Relaxed structures: Fm-3m TiN(100) on P63/mmc Hf(0001)

12 cells of TiN(100) on 12 of Hf(0001), with [02-1] along [11-20]; the film is strained by +2.4% and −4.4% in the plane and +0.5% along its normal. The learned potential PET-MAD placed the film on the substrate, for up to three pairs of terminations. DFT then relaxed up to 6 Å on each side of the interface, with the rest of the substrate held and the rest of the film rigid, and the same atoms of each slab alone.

The interface (60 Hf, 72 N and 72 Ti atoms), relaxed in r2SCAN+rVV10:
204
Lattice="-9.5482 0 0 3.1827 -11.0253 0 0 0 38.4" pbc="T T F"
Hf -4.778 -10.107 7.685
Hf -1.595 -10.107 7.685
Hf 1.588 -10.107 7.685
Hf -6.369 -7.35 7.685
Hf -3.186 -7.35 7.685
Hf -0.003 -7.35 7.685
Hf -7.96 -4.594 7.685
Hf -4.778 -4.594 7.685
Hf -1.595 -4.594 7.685
Hf -6.369 -1.838 7.685
Hf -3.186 -1.838 7.685
Hf -0.003 -1.838 7.685
Hf -6.366 -9.189 10.106
Hf -3.183 -9.189 10.106
Hf -0.001 -9.189 10.106
Hf -4.775 -6.433 10.106
Hf -1.592 -6.433 10.106
Hf 1.591 -6.433 10.106
Hf -6.366 -3.676 10.106
Hf -3.183 -3.676 10.106
Hf -0.001 -3.676 10.106
Hf -7.957 -0.92 10.106
Hf -4.775 -0.92 10.106
Hf -1.592 -0.92 10.106
Hf -4.774 -10.107 12.668
Hf -1.591 -10.107 12.668
Hf 1.591 -10.107 12.668
Hf -6.365 -7.35 12.668
Hf -3.183 -7.35 12.668
Hf 0 -7.35 12.668
Hf -7.957 -4.594 12.668
Hf -4.774 -4.594 12.668
Hf -1.591 -4.594 12.668
Hf -6.365 -1.837 12.668
Hf -3.183 -1.837 12.668
Hf 0 -1.837 12.668
Hf -6.356 -3.724 15.044
Hf -0.047 -3.643 14.996
Hf -6.346 -9.235 15.12
Hf -4.657 -6.444 15.123
Hf 1.687 -6.426 15.056
Hf -3.234 -3.652 15.076
Hf -8.02 -0.989 15.121
Hf -1.755 -0.813 15.13
Hf -3.192 -9.201 15.196
Hf -0.018 -9.075 15.172
Hf -1.509 -6.354 15.152
Hf -4.903 -0.933 15.159
Hf -1.217 -10.347 17.832
Hf 1.684 -9.491 17.845
Hf -5.007 -8.325 17.837
Hf -5.868 -5.572 17.84
Hf -2.814 -4.885 17.838
Hf -3.518 -2.07 17.809
Hf -2.096 -7.635 17.887
Hf 0.784 -6.738 17.884
Hf 0.145 -3.95 17.917
Hf -6.55 -2.773 17.866
Hf -0.551 -1.183 17.881
Hf -7.302 -0.022 17.892
N -5.765 -5.689 20.04
N -2.831 -4.802 20.046
N -6.53 -2.923 20.049
N -3.602 -2.037 20.041
N -1.228 -10.312 20.06
N 1.68 -9.4 20.056
N -4.963 -8.445 20.058
N -2.045 -7.562 20.073
N 0.866 -6.646 20.053
Ti -4.673 -3.852 20.142
N 0.099 -3.886 20.055
N -0.68 -1.125 20.058
N -7.321 -0.167 20.07
Ti -6.01 -10.275 20.159
Ti -3.093 -9.369 20.176
Ti -0.179 -8.506 20.17
Ti -6.82 -7.54 20.151
Ti -3.913 -6.615 20.156
Ti -0.993 -5.743 20.167
Ti -7.593 -4.782 20.162
Ti -1.767 -2.977 20.151
Ti -8.376 -2.008 20.168
Ti -5.448 -1.096 20.162
Ti -2.552 -0.223 20.154
N -6.009 -10.303 22.216
Ti -1.237 -10.306 22.198
N -3.093 -9.38 22.22
Ti 1.684 -9.385 22.176
Ti -4.953 -8.462 22.185
N -0.176 -8.47 22.216
N -6.807 -7.545 22.212
Ti -2.034 -7.547 22.195
N -3.892 -6.624 22.212
Ti 0.883 -6.628 22.18
Ti -5.75 -5.704 22.172
N -0.974 -5.713 22.214
N -7.599 -4.788 22.213
Ti -2.826 -4.787 22.181
N -4.682 -3.871 22.205
Ti 0.093 -3.876 22.178
N -1.762 -2.953 22.21
Ti -6.535 -2.947 22.181
N -8.392 -2.031 22.216
Ti -3.618 -2.037 22.181
N -5.473 -1.113 22.211
Ti -0.697 -1.122 22.174
Ti -7.33 -0.192 22.189
N -2.555 -0.199 22.211
Ti -6.007 -10.302 24.314
N -1.232 -10.305 24.332
Ti -3.089 -9.383 24.316
N 1.685 -9.384 24.329
N -4.95 -8.463 24.329
Ti -0.175 -8.47 24.313
Ti -6.808 -7.544 24.313
N -2.033 -7.547 24.331
Ti -3.888 -6.627 24.315
N 0.888 -6.628 24.328
N -5.742 -5.708 24.326
Ti -0.968 -5.712 24.313
Ti -7.599 -4.789 24.31
N -2.827 -4.79 24.327
Ti -4.683 -3.869 24.312
N 0.091 -3.872 24.327
N -6.536 -2.951 24.327
Ti -1.763 -2.953 24.31
Ti -8.393 -2.035 24.313
N -3.618 -2.034 24.327
Ti -5.476 -1.113 24.315
N -0.703 -1.115 24.328
N -7.335 -0.194 24.33
Ti -2.559 -0.196 24.314
N -6.006 -10.302 26.422
N -3.089 -9.383 26.422
N -0.171 -8.465 26.422
N -6.802 -7.546 26.422
N -3.884 -6.627 26.422
N -0.967 -5.708 26.422
N -7.597 -4.79 26.422
N -4.68 -3.871 26.422
N -1.762 -2.952 26.422
N -8.393 -2.033 26.422
N -5.476 -1.114 26.422
N -2.558 -0.196 26.422
Ti -1.235 -10.302 26.451
Ti 1.683 -9.384 26.451
Ti -4.948 -8.465 26.451
Ti -2.03 -7.546 26.451
Ti 0.887 -6.627 26.451
Ti -5.744 -5.708 26.451
Ti -2.826 -4.79 26.451
Ti 0.092 -3.871 26.451
Ti -6.539 -2.952 26.451
Ti -3.622 -2.033 26.451
Ti -0.704 -1.115 26.451
Ti -7.335 -0.196 26.451
Ti -6.009 -10.303 28.538
Ti -3.092 -9.384 28.538
Ti -0.174 -8.465 28.538
Ti -6.805 -7.547 28.538
Ti -3.887 -6.628 28.538
Ti -0.97 -5.709 28.538
Ti -7.6 -4.79 28.538
Ti -4.683 -3.871 28.538
Ti -1.766 -2.953 28.538
Ti -8.396 -2.034 28.538
Ti -5.479 -1.115 28.538
Ti -2.561 -0.196 28.538
N -1.233 -10.303 28.558
N 1.685 -9.384 28.558
N -4.946 -8.465 28.558
N -2.028 -7.546 28.558
N 0.889 -6.627 28.558
N -5.742 -5.709 28.558
N -2.824 -4.79 28.558
N 0.093 -3.871 28.558
N -6.537 -2.952 28.558
N -3.62 -2.034 28.558
N -0.702 -1.115 28.558
N -7.333 -0.196 28.558
Ti -1.233 -10.303 30.546
Ti 1.685 -9.384 30.546
Ti -4.946 -8.466 30.546
Ti -2.028 -7.547 30.546
Ti 0.889 -6.628 30.546
Ti -5.742 -5.709 30.546
Ti -2.824 -4.791 30.546
Ti 0.093 -3.872 30.546
Ti -6.537 -2.953 30.546
Ti -3.62 -2.034 30.546
Ti -0.702 -1.115 30.546
Ti -7.333 -0.197 30.546
N -6.004 -10.3 30.737
N -3.087 -9.382 30.737
N -0.169 -8.463 30.737
N -6.8 -7.544 30.737
N -3.882 -6.625 30.737
N -0.965 -5.707 30.737
N -7.596 -4.788 30.737
N -4.678 -3.869 30.737
N -1.761 -2.95 30.737
N -8.391 -2.031 30.737
N -5.474 -1.113 30.737
N -2.556 -0.194 30.737

The strained slab of Fm-3m TiN(100) alone (72 N and 72 Ti atoms), relaxed in r2SCAN+rVV10:
144
Lattice="-9.5482 0 0 3.1827 -11.0253 0 0 0 24" pbc="T T F"
N -1.23 -10.306 6.661
N 1.687 -9.387 6.661
N -4.944 -8.468 6.661
N -2.026 -7.549 6.661
N 0.891 -6.63 6.661
N -5.739 -5.711 6.661
N -2.822 -4.793 6.661
N 0.096 -3.874 6.661
N -6.535 -2.955 6.661
N -3.618 -2.036 6.661
N -0.7 -1.118 6.661
N -7.331 -0.199 6.661
Ti -6.005 -10.306 6.839
Ti -3.087 -9.387 6.839
Ti -0.17 -8.468 6.839
Ti -6.8 -7.549 6.839
Ti -3.883 -6.631 6.839
Ti -0.965 -5.711 6.839
Ti -7.596 -4.793 6.839
Ti -4.678 -3.874 6.839
Ti -1.761 -2.955 6.839
Ti -8.392 -2.037 6.839
Ti -5.474 -1.118 6.839
Ti -2.557 -0.199 6.839
N -6.004 -10.305 8.816
N -3.087 -9.387 8.816
N -0.169 -8.468 8.816
N -6.8 -7.549 8.816
N -3.883 -6.63 8.816
N -0.965 -5.711 8.816
N -7.596 -4.793 8.816
N -4.678 -3.874 8.816
N -1.761 -2.955 8.816
N -8.391 -2.036 8.816
N -5.474 -1.117 8.816
N -2.556 -0.199 8.816
Ti -1.23 -10.305 8.861
Ti 1.687 -9.386 8.861
Ti -4.943 -8.468 8.861
Ti -2.026 -7.549 8.861
Ti 0.891 -6.63 8.861
Ti -5.739 -5.711 8.861
Ti -2.822 -4.793 8.861
Ti 0.096 -3.874 8.861
Ti -6.535 -2.955 8.861
Ti -3.617 -2.036 8.861
Ti -0.7 -1.117 8.861
Ti -7.33 -0.199 8.861
Ti -6.004 -10.305 10.912
Ti -3.087 -9.386 10.912
Ti -0.169 -8.467 10.912
Ti -6.8 -7.549 10.912
Ti -3.882 -6.63 10.912
Ti -0.965 -5.711 10.912
Ti -7.595 -4.792 10.912
Ti -4.678 -3.874 10.912
Ti -1.76 -2.955 10.912
Ti -8.391 -2.036 10.912
Ti -5.473 -1.117 10.912
Ti -2.556 -0.199 10.912
N -1.23 -10.305 10.973
N 1.688 -9.386 10.973
N -4.943 -8.467 10.973
N -2.025 -7.549 10.973
N 0.892 -6.63 10.973
N -5.739 -5.711 10.973
N -2.821 -4.792 10.973
N 0.096 -3.873 10.973
N -6.534 -2.955 10.973
N -3.617 -2.036 10.973
N -0.699 -1.117 10.973
N -7.33 -0.199 10.973
N -6.003 -10.305 13.047
N -3.085 -9.386 13.047
N -0.168 -8.467 13.047
N -6.798 -7.548 13.047
N -3.881 -6.63 13.047
N -0.963 -5.711 13.047
N -7.594 -4.792 13.047
N -4.676 -3.873 13.047
N -1.759 -2.954 13.047
N -8.39 -2.036 13.047
N -5.472 -1.117 13.047
N -2.555 -0.198 13.047
Ti -1.231 -10.305 13.076
Ti 1.686 -9.386 13.076
Ti -4.944 -8.467 13.076
Ti -2.027 -7.548 13.076
Ti 0.891 -6.63 13.076
Ti -5.74 -5.711 13.076
Ti -2.822 -4.792 13.076
Ti 0.095 -3.873 13.076
Ti -6.536 -2.954 13.076
Ti -3.618 -2.036 13.076
Ti -0.701 -1.117 13.076
Ti -7.331 -0.198 13.076
Ti -6.006 -10.305 15.164
N -1.229 -10.305 15.183
Ti -3.088 -9.387 15.164
N 1.688 -9.386 15.183
N -4.942 -8.467 15.183
Ti -0.171 -8.468 15.164
Ti -6.801 -7.549 15.164
N -2.025 -7.549 15.183
Ti -3.884 -6.63 15.164
N 0.893 -6.63 15.183
N -5.738 -5.711 15.183
Ti -0.966 -5.712 15.164
Ti -7.597 -4.793 15.164
N -2.82 -4.792 15.183
Ti -4.679 -3.874 15.164
N 0.097 -3.874 15.183
N -6.534 -2.955 15.183
Ti -1.762 -2.955 15.164
Ti -8.393 -2.036 15.164
N -3.616 -2.036 15.183
Ti -5.475 -1.118 15.164
N -0.699 -1.117 15.183
N -7.329 -0.199 15.183
Ti -2.558 -0.199 15.164
Ti -1.229 -10.306 17.172
Ti 1.688 -9.387 17.172
Ti -4.942 -8.468 17.172
Ti -2.025 -7.55 17.172
Ti 0.893 -6.631 17.172
Ti -5.738 -5.712 17.172
Ti -2.821 -4.793 17.172
Ti 0.097 -3.874 17.172
Ti -6.534 -2.956 17.172
Ti -3.616 -2.037 17.172
Ti -0.699 -1.118 17.172
Ti -7.33 -0.199 17.172
N -6.001 -10.303 17.363
N -3.083 -9.384 17.363
N -0.166 -8.465 17.363
N -6.796 -7.547 17.363
N -3.879 -6.628 17.363
N -0.961 -5.709 17.363
N -7.592 -4.79 17.363
N -4.675 -3.872 17.363
N -1.757 -2.953 17.363
N -8.388 -2.034 17.363
N -5.47 -1.115 17.363
N -2.553 -0.196 17.363
